Relaxed structures: Fm-3m Na2Te(111) on F-43m GaSb(111)B

3 cells of Na2Te(111) on 4 of GaSb(111)B, with [11-2] along [10-1]; the film is strained by −2.3% and −2.3% in the plane and +1.6% along its normal. The learned potential PET-MAD placed the film on the substrate, for up to three pairs of terminations. DFT then relaxed up to 6 Å on each side of the interface, with the rest of the substrate held and the rest of the film rigid, and the same atoms of each slab alone.

The interface (28 Ga, 30 Na, 28 Sb and 15 Te atoms), relaxed in r2SCAN+rVV10:
101
Lattice="8.6404 0 0 4.3202 7.4828 0 0 0 57.6" pbc="T T F"
Sb 4.318 0.326 7.114
Ga 8.636 2.682 7.066
Sb 2.438 3.577 7.107
Sb 6.2 3.583 7.11
Ga 6.646 6.14 7.067
Ga 10.627 6.137 7.065
Sb 12.957 7.48 7.203
Ga 4.323 0.011 9.786
Ga 2.167 3.743 9.781
Ga 6.475 3.743 9.782
Ga 0.002 0.004 9.889
Sb 2.172 1.258 10.736
Sb 6.473 1.259 10.737
Sb 4.321 4.982 10.736
Sb 8.641 4.994 10.706
Ga 2.16 1.247 13.366
Ga 6.48 1.247 13.366
Ga 4.32 4.989 13.366
Ga 8.64 4.989 13.366
Sb 4.32 2.494 14.248
Sb 8.64 2.494 14.248
Sb 6.48 6.236 14.248
Sb 10.801 6.236 14.248
Ga 4.32 2.494 16.893
Ga 8.64 2.494 16.893
Ga 6.48 6.236 16.893
Ga 10.801 6.236 16.893
Sb 0 0 17.775
Sb 4.32 0 17.775
Sb 2.16 3.741 17.775
Sb 6.48 3.741 17.775
Ga 0 0 20.421
Ga 4.32 0 20.421
Ga 2.16 3.741 20.421
Ga 6.48 3.741 20.421
Sb 2.16 1.247 21.303
Sb 6.48 1.247 21.303
Sb 4.32 4.989 21.303
Sb 8.64 4.989 21.303
Ga 2.16 1.247 23.948
Ga 6.48 1.247 23.948
Ga 4.32 4.989 23.948
Ga 8.64 4.989 23.948
Sb 4.315 2.501 24.767
Sb 8.65 2.499 24.762
Sb 10.801 6.228 24.771
Sb 6.485 6.239 25
Ga 4.204 2.548 27.375
Ga 8.731 2.573 27.371
Ga 10.831 6.107 27.38
Ga 6.504 6.256 27.829
Sb 4.51 0.095 28.384
Sb 8.507 0.098 28.383
Sb 6.468 3.587 28.375
Sb 10.796 3.735 28.567
Ga 6.511 1.278 29.971
Na 3.24 1.369 31.225
Na 8.169 4.055 31.232
Na 3.716 5.907 31.227
Te 6.48 1.285 32.572
Te 6.482 6.276 32.578
Te 10.799 3.779 32.798
Na 0.759 1.258 33.719
Na 5.042 3.829 33.72
Na 9.318 6.25 33.72
Na 6.48 6.274 35.746
Na 10.799 3.779 35.829
Na 6.48 1.285 35.881
Te 9.36 1.285 36.897
Te 5.04 3.779 36.897
Te 9.36 6.273 36.897
Na 3.599 1.285 37.984
Na 7.919 3.779 37.984
Na 12.239 6.274 37.984
Na 9.359 1.283 40.047
Na 5.038 3.777 40.047
Na 9.359 6.271 40.047
Te 3.599 1.285 41.134
Te 7.92 3.779 41.134
Te 12.24 6.273 41.134
Na 6.479 1.285 42.222
Na 10.799 3.779 42.222
Na 6.479 6.274 42.222
Na 3.598 1.283 44.285
Na 7.918 3.777 44.285
Na 12.239 6.271 44.285
Te 6.48 1.285 45.372
Te 10.8 3.779 45.372
Te 6.48 6.273 45.372
Na 9.355 1.282 46.463
Na 5.035 3.776 46.463
Na 9.355 6.271 46.463
Na 6.487 1.288 48.502
Na 10.807 3.782 48.502
Na 6.487 6.277 48.502
Te 9.366 1.287 49.639
Te 5.045 3.782 49.639
Te 9.366 6.276 49.639
Na 3.603 1.287 50.587
Na 7.923 3.781 50.587
Na 12.243 6.275 50.587

The strained slab of Fm-3m Na2Te(111) alone (30 Na and 15 Te atoms), relaxed in r2SCAN+rVV10:
45
Lattice="8.6404 0 0 4.3202 7.4828 0 0 0 32" pbc="T T F"
Na 3.592 1.293 6.557
Na 7.914 3.787 6.555
Na 12.233 6.28 6.557
Te 6.474 1.291 7.49
Te 10.793 3.784 7.494
Te 6.473 6.28 7.496
Na 9.355 1.29 8.63
Na 5.031 3.783 8.628
Na 9.358 6.282 8.628
Na 6.476 1.289 10.657
Na 10.788 3.781 10.665
Na 6.475 6.269 10.664
Te 9.355 1.288 11.755
Te 5.035 3.782 11.755
Te 9.355 6.276 11.755
Na 3.594 1.288 12.842
Na 7.914 3.782 12.842
Na 12.235 6.277 12.842
Na 9.354 1.286 14.905
Na 5.034 3.78 14.905
Na 9.354 6.274 14.905
Te 3.595 1.288 15.993
Te 7.915 3.782 15.993
Te 12.235 6.276 15.993
Na 6.474 1.288 17.08
Na 10.794 3.782 17.08
Na 6.474 6.277 17.08
Na 3.594 1.286 19.143
Na 7.914 3.78 19.143
Na 12.234 6.274 19.143
Te 6.475 1.288 20.231
Te 10.795 3.782 20.231
Te 6.475 6.276 20.231
Na 9.351 1.285 21.322
Na 5.03 3.779 21.322
Na 9.351 6.274 21.322
Na 6.482 1.291 23.36
Na 10.802 3.785 23.36
Na 6.482 6.28 23.36
Te 9.361 1.29 24.497
Te 5.041 3.785 24.497
Te 9.361 6.279 24.497
Na 3.598 1.29 25.445
Na 7.918 3.784 25.445
Na 12.239 6.278 25.445

The interface (28 Ga, 30 Na, 28 Sb and 15 Te atoms), relaxed in r2SCAN+rVV10:
101
Lattice="8.6404 0 0 4.3202 7.4828 0 0 0 60.48" pbc="T T F"
Sb 6.478 1.236 7.134
Ga 4.654 0.198 9.035
Ga 8.288 0.194 9.042
Ga 6.475 3.336 9.035
Ga 10.794 3.743 9.582
Sb 2.151 1.15 9.785
Sb 4.403 5.038 9.785
Sb 8.547 5.038 9.783
Sb 6.47 1.244 10.607
Ga 2.161 1.214 12.547
Ga 8.612 5.005 12.548
Ga 4.349 5.005 12.55
Ga 6.483 1.248 13.127
Sb 4.32 2.494 13.563
Sb 8.64 2.494 13.563
Sb 6.48 6.236 13.563
Sb 10.801 6.236 13.563
Ga 4.32 2.494 16.209
Ga 8.64 2.494 16.209
Ga 6.48 6.236 16.209
Ga 10.801 6.236 16.209
Sb 0 0 17.09
Sb 4.32 0 17.09
Sb 2.16 3.741 17.09
Sb 6.48 3.741 17.09
Ga 0 0 19.736
Ga 4.32 0 19.736
Ga 2.16 3.741 19.736
Ga 6.48 3.741 19.736
Sb 2.16 1.247 20.618
Sb 6.48 1.247 20.618
Sb 4.32 4.989 20.618
Sb 8.64 4.989 20.618
Ga 2.16 1.247 23.264
Ga 6.48 1.247 23.264
Ga 4.32 4.989 23.264
Ga 8.64 4.989 23.264
Sb 4.32 2.494 24.145
Sb 8.64 2.494 24.145
Sb 6.48 6.236 24.145
Sb 10.801 6.236 24.145
Ga 4.347 2.495 26.795
Ga 8.642 2.506 26.794
Ga 6.492 6.217 26.796
Ga 10.809 6.237 26.811
Sb 6.494 3.737 27.649
Sb 0.034 0.018 27.678
Sb 4.308 0.007 27.699
Sb 2.18 3.717 27.687
Ga 10.862 4.383 30.25
Ga 12.387 7.205 30.231
Ga 6.48 3.729 30.259
Ga 9.225 7.111 30.255
Sb 8.587 4.859 31.434
Sb 4.472 5.016 31.431
Sb 6.451 1.353 31.477
Na 8.265 1.137 34.242
Na 3.89 3.683 34.315
Na 8.29 6.222 34.314
Te 2.487 1.187 35.309
Te 6.816 3.677 35.271
Te 11.137 6.177 35.384
Na 5.375 1.193 36.438
Na 9.691 3.667 36.437
Na 5.386 6.177 36.437
Na 2.504 1.183 38.469
Na 6.826 3.677 38.48
Na 11.146 6.171 38.502
Te 5.385 1.183 39.595
Te 9.705 3.677 39.595
Te 5.385 6.171 39.595
Na 8.265 1.183 40.683
Na 3.944 3.677 40.683
Na 8.265 6.171 40.683
Na 5.384 1.181 42.746
Na 9.704 3.675 42.746
Na 5.384 6.169 42.746
Te 8.265 1.183 43.833
Te 3.945 3.677 43.833
Te 8.265 6.171 43.833
Na 2.504 1.183 44.921
Na 6.824 3.677 44.921
Na 11.145 6.171 44.921
Na 8.264 1.181 46.983
Na 3.944 3.675 46.983
Na 8.264 6.169 46.983
Te 2.505 1.183 48.071
Te 6.825 3.677 48.071
Te 11.146 6.171 48.071
Na 5.381 1.18 49.162
Na 9.701 3.674 49.162
Na 5.381 6.168 49.162
Na 2.512 1.186 51.201
Na 6.832 3.68 51.201
Na 11.153 6.175 51.201
Te 5.391 1.185 52.337
Te 9.711 3.679 52.337
Te 5.391 6.174 52.337
Na 8.269 1.185 53.286
Na 3.949 3.679 53.286
Na 8.269 6.173 53.286
